Relaxed crystal structures

Ag4Cu8Sb4SiTe16 (P1), no spin, relaxed in r2SCAN+rVV10:
{"group": "P1", "cell": {"a": 8.422, "b": 8.556, "c": 12.642, "alpha": 92.44, "beta": 91.84, "gamma": 84.86}, "sites": [["Ag", "1a", 0, 0, 0], ["Ag", "1a", 0.548, 0.4844, -0.0052], ["Ag", "1a", 0.5125, 0.0498, 0.527], ["Ag", "1a", -0.0092, 0.5072, 0.5118], ["Sb", "1a", -0.0415, 0.0116, 0.5098], ["Sb", "1a", 0.4664, 0.5457, 0.4997], ["Sb", "1a", 0.5484, 0.0363, 0.0017], ["Sb", "1a", 0.0758, 0.4328, 0.0087], ["Si", "1a", 0.3117, 0.2877, 0.2557], ["Cu", "1a", 0.8119, 0.7252, 0.2624], ["Cu", "1a", 0.3045, 0.8079, 0.2761], ["Cu", "1a", 0.8202, 0.2489, 0.2486], ["Cu", "1a", 0.1483, 0.2205, 0.7609], ["Cu", "1a", 0.7243, 0.6695, 0.7835], ["Cu", "1a", 0.2142, 0.7473, 0.7685], ["Cu", "1a", 0.6581, 0.1994, 0.7113], ["Cu", "1a", 0.0091, -0.022, 0.7838], ["Te", "1a", 0.2813, 0.0328, 0.1378], ["Te", "1a", 0.7919, -0.021, 0.1625], ["Te", "1a", 0.8037, 0.4887, 0.1359], ["Te", "1a", 0.3258, 0.5419, 0.1615], ["Te", "1a", -0.1136, 0.2372, 0.8634], ["Te", "1a", -0.0164, 0.7109, 0.8911], ["Te", "1a", 0.4772, 0.7589, 0.8865], ["Te", "1a", 0.4261, 0.2825, 0.84], ["Te", "1a", 0.7527, -0.0867, 0.6667], ["Te", "1a", 0.2373, -0.0241, 0.6412], ["Te", "1a", 0.2344, 0.4733, 0.6802], ["Te", "1a", 0.7322, 0.4578, 0.6334], ["Te", "1a", 0.5691, 0.266, 0.3715], ["Te", "1a", 0.5686, 0.7893, 0.3774], ["Te", "1a", 0.0583, 0.7472, 0.381], ["Te", "1a", 0.0775, 0.2567, 0.3683]]}

Ag8Cu16Sb8Te32Cl (Cm), no spin, relaxed in r2SCAN+rVV10:
{"group": "Cm", "cell": {"a": 17.575, "b": 17.558, "c": 15.05, "beta": 125.97}, "sites": [["Ag", "2a", -0.0023, 0, -0.0071], ["Ag", "2a", 0.5, 0, 0], ["Ag", "4b", 0.2482, 0.2491, 0.0004], ["Ag", "2a", 0.5106, 0, 0.5229], ["Ag", "2a", 0.0031, 0, 0.502], ["Ag", "4b", 0.2513, 0.2508, 0.4981], ["Sb", "2a", 0.2525, 0, 0.5005], ["Sb", "2a", 0.7522, 0, 0.4963], ["Sb", "4b", 0.5065, 0.2563, 0.4975], ["Sb", "2a", 0.2508, 0, -0.0058], ["Sb", "2a", 0.7521, 0, -0.003], ["Sb", "4b", 0.0008, 0.2483, -0.0009], ["Cu", "4b", -0.0029, 0.1251, 0.246], ["Cu", "4b", 0.2566, 0.1213, 0.2569], ["Cu", "4b", 0.5062, 0.127, 0.2462], ["Cu", "4b", 0.7502, 0.126, 0.2427], ["Cu", "4b", 0.0049, 0.1262, 0.7464], ["Cu", "4b", 0.2571, 0.1238, 0.7509], ["Cu", "4b", 0.5086, 0.1308, 0.7541], ["Cu", "4b", 0.7545, 0.1249, 0.7479], ["Te", "2a", 0.1911, 0, 0.1281], ["Te", "2a", 0.6955, 0, 0.1376], ["Te", "2a", 0.4495, 0, 0.1421], ["Te", "2a", 0.9493, 0, 0.1374], ["Te", "4b", 0.4432, 0.2502, 0.1381], ["Te", "4b", 0.1989, 0.246, 0.1432], ["Te", "4b", 0.4362, 0.1242, 0.8597], ["Te", "4b", 0.933, 0.1239, 0.8534], ["Te", "4b", 0.6864, 0.1285, 0.8585], ["Te", "4b", 0.1839, 0.128, 0.8561], ["Te", "2a", 0.6972, 0, 0.6402], ["Te", "2a", 0.1953, 0, 0.6419], ["Te", "2a", 0.4535, 0, 0.6669], ["Te", "2a", 0.9504, 0, 0.6416], ["Te", "4b", 0.4463, 0.2504, 0.6354], ["Te", "4b", 0.7043, 0.2511, 0.6436], ["Te", "4b", 0.4404, 0.1329, 0.3579], ["Te", "4b", 0.9286, 0.1186, 0.3549], ["Te", "4b", 0.1744, 0.1292, 0.3564], ["Te", "4b", 0.6841, 0.1268, 0.3553], ["Cl", "2a", 0.334, 0, 0.3942]]}
